Relaxed structures from a DFT study of CH3NC adsorbed on Al-terminated RuAl(100)

They can include metastable forms and reference structures, such as a clean host or a free molecule. Learned potentials proposed many of the starting structures, and made any amorphous part.

A slab (Al48C2H3NRu36), relaxed in rev-vdW-DF2 with the first 48 atoms held:
90
Lattice="10.7907 0 0 -4.1503 9.9606 0 0 0 25" pbc="T T F"
Al 0 0 6
Al 4.15 0.83 6
Al 8.3 1.66 6
Al 1.66 2.49 6
Al 5.81 3.32 6
Al -0.83 4.15 6
Al 3.32 4.98 6
Al 7.471 5.81 6
Al 0.83 6.64 6
Al 4.98 7.471 6
Al -1.66 8.3 6
Al 2.49 9.131 6
Ru 2.075 0.415 7.496
Ru 6.225 1.245 7.496
Ru -0.415 2.075 7.496
Ru 3.735 2.905 7.496
Ru 7.886 3.735 7.496
Ru 1.245 4.565 7.496
Ru 5.395 5.395 7.496
Ru -1.245 6.225 7.496
Ru 2.905 7.056 7.496
Ru 7.055 7.886 7.496
Ru 0.415 8.716 7.496
Ru 4.565 9.546 7.496
Al 0 0 8.993
Al 4.15 0.83 8.993
Al 8.3 1.66 8.993
Al 1.66 2.49 8.993
Al 5.81 3.32 8.993
Al -0.83 4.15 8.993
Al 3.32 4.98 8.993
Al 7.471 5.81 8.993
Al 0.83 6.64 8.993
Al 4.98 7.471 8.993
Al -1.66 8.3 8.993
Al 2.49 9.131 8.993
Ru 2.075 0.415 10.489
Ru 6.225 1.245 10.489
Ru -0.415 2.075 10.489
Ru 3.735 2.905 10.489
Ru 7.886 3.735 10.489
Ru 1.245 4.565 10.489
Ru 5.395 5.395 10.489
Ru -1.245 6.225 10.489
Ru 2.905 7.056 10.489
Ru 7.055 7.886 10.489
Ru 0.415 8.716 10.489
Ru 4.565 9.546 10.489
Al 4.155 0.839 11.986
Al 8.279 1.671 11.978
Al 1.666 2.48 11.977
Al 5.804 3.316 11.993
Al -0.841 4.152 11.977
Al 3.344 4.973 11.964
Al 7.477 5.818 11.986
Al 0.814 6.66 11.964
Al 4.994 7.461 11.963
Al -1.661 8.293 11.993
Al 2.476 9.139 11.963
Al -4.132 9.945 11.978
Ru -0.429 2.054 13.432
Ru 1.257 4.584 13.447
Ru 5.397 5.402 13.54
Ru 2.91 7.062 13.501
Ru 0.421 8.72 13.54
Ru 4.567 9.548 13.456
Ru 2.065 0.445 13.556
Ru 6.238 1.251 13.565
Ru 3.701 2.904 13.58
Ru 7.917 3.737 13.556
Ru -1.233 6.193 13.58
Ru 7.056 7.899 13.565
Al 4.14 0.83 14.816
Al 5.818 3.328 14.796
Al 3.297 4.996 14.786
Al 7.474 5.801 14.816
Al 0.854 6.625 14.786
Al 4.97 7.504 14.787
Al -1.656 8.31 14.796
Al 2.525 9.134 14.787
Al 10.763 0.009 14.935
Al 8.32 1.638 14.935
Al 1.563 2.552 14.922
Al -0.736 4.085 14.922
C -0.617 1.772 15.674
N 0.12 2.879 16.278
C 0.148 2.921 17.74
H 0.611 2.005 18.146
H -0.876 2.994 18.145
H 0.73 3.797 18.07

A slab (Al48C2H3NRu36), relaxed in rev-vdW-DF2 with the first 48 atoms held:
90
Lattice="10.7907 0 0 -4.1503 9.9606 0 0 0 25" pbc="T T F"
Al 0 0 6
Al 4.15 0.83 6
Al 8.3 1.66 6
Al 1.66 2.49 6
Al 5.81 3.32 6
Al -0.83 4.15 6
Al 3.32 4.98 6
Al 7.471 5.81 6
Al 0.83 6.64 6
Al 4.98 7.471 6
Al -1.66 8.3 6
Al 2.49 9.131 6
Ru 2.075 0.415 7.496
Ru 6.225 1.245 7.496
Ru -0.415 2.075 7.496
Ru 3.735 2.905 7.496
Ru 7.886 3.735 7.496
Ru 1.245 4.565 7.496
Ru 5.395 5.395 7.496
Ru -1.245 6.225 7.496
Ru 2.905 7.056 7.496
Ru 7.055 7.886 7.496
Ru 0.415 8.716 7.496
Ru 4.565 9.546 7.496
Al 0 0 8.993
Al 4.15 0.83 8.993
Al 8.3 1.66 8.993
Al 1.66 2.49 8.993
Al 5.81 3.32 8.993
Al -0.83 4.15 8.993
Al 3.32 4.98 8.993
Al 7.471 5.81 8.993
Al 0.83 6.64 8.993
Al 4.98 7.471 8.993
Al -1.66 8.3 8.993
Al 2.49 9.131 8.993
Ru 2.075 0.415 10.489
Ru 6.225 1.245 10.489
Ru -0.415 2.075 10.489
Ru 3.735 2.905 10.489
Ru 7.886 3.735 10.489
Ru 1.245 4.565 10.489
Ru 5.395 5.395 10.489
Ru -1.245 6.225 10.489
Ru 2.905 7.056 10.489
Ru 7.055 7.886 10.489
Ru 0.415 8.716 10.489
Ru 4.565 9.546 10.489
Al 10.784 0 11.989
Al 4.132 0.82 11.982
Al 8.301 1.658 11.957
Al 1.664 2.48 11.97
Al 5.807 3.307 11.959
Al -0.825 4.15 11.961
Al 3.315 4.984 11.964
Al 7.475 5.822 11.958
Al 0.828 6.65 11.971
Al 4.98 7.471 11.957
Al -1.644 8.313 11.979
Al 2.495 9.129 11.982
Ru 6.228 1.229 13.526
Ru -0.416 2.064 13.515
Ru 3.729 2.907 13.527
Ru 7.882 3.76 13.5
Ru 1.243 4.567 13.518
Ru 5.4 5.368 13.502
Ru -1.24 6.224 13.533
Ru 2.909 7.07 13.533
Ru 7.055 7.899 13.511
Ru 2.047 0.409 13.593
Ru 0.438 8.723 13.569
Ru 4.554 9.542 13.557
Al 4.155 0.84 14.8
Al 8.289 1.729 14.755
Al 1.651 2.504 14.798
Al 5.814 3.295 14.778
Al -0.829 4.136 14.778
Al 3.317 4.993 14.781
Al 7.464 5.833 14.778
Al 0.845 6.639 14.799
Al 5.005 7.402 14.757
Al -1.656 8.288 14.799
Al 0.006 0.002 14.976
Al 2.489 9.131 14.962
C 4.82 9.599 15.666
N 3.755 9.402 16.457
C 3.831 9.415 17.91
H 4.858 9.643 18.235
H 7.29 0.212 18.317
H 3.528 8.434 18.312
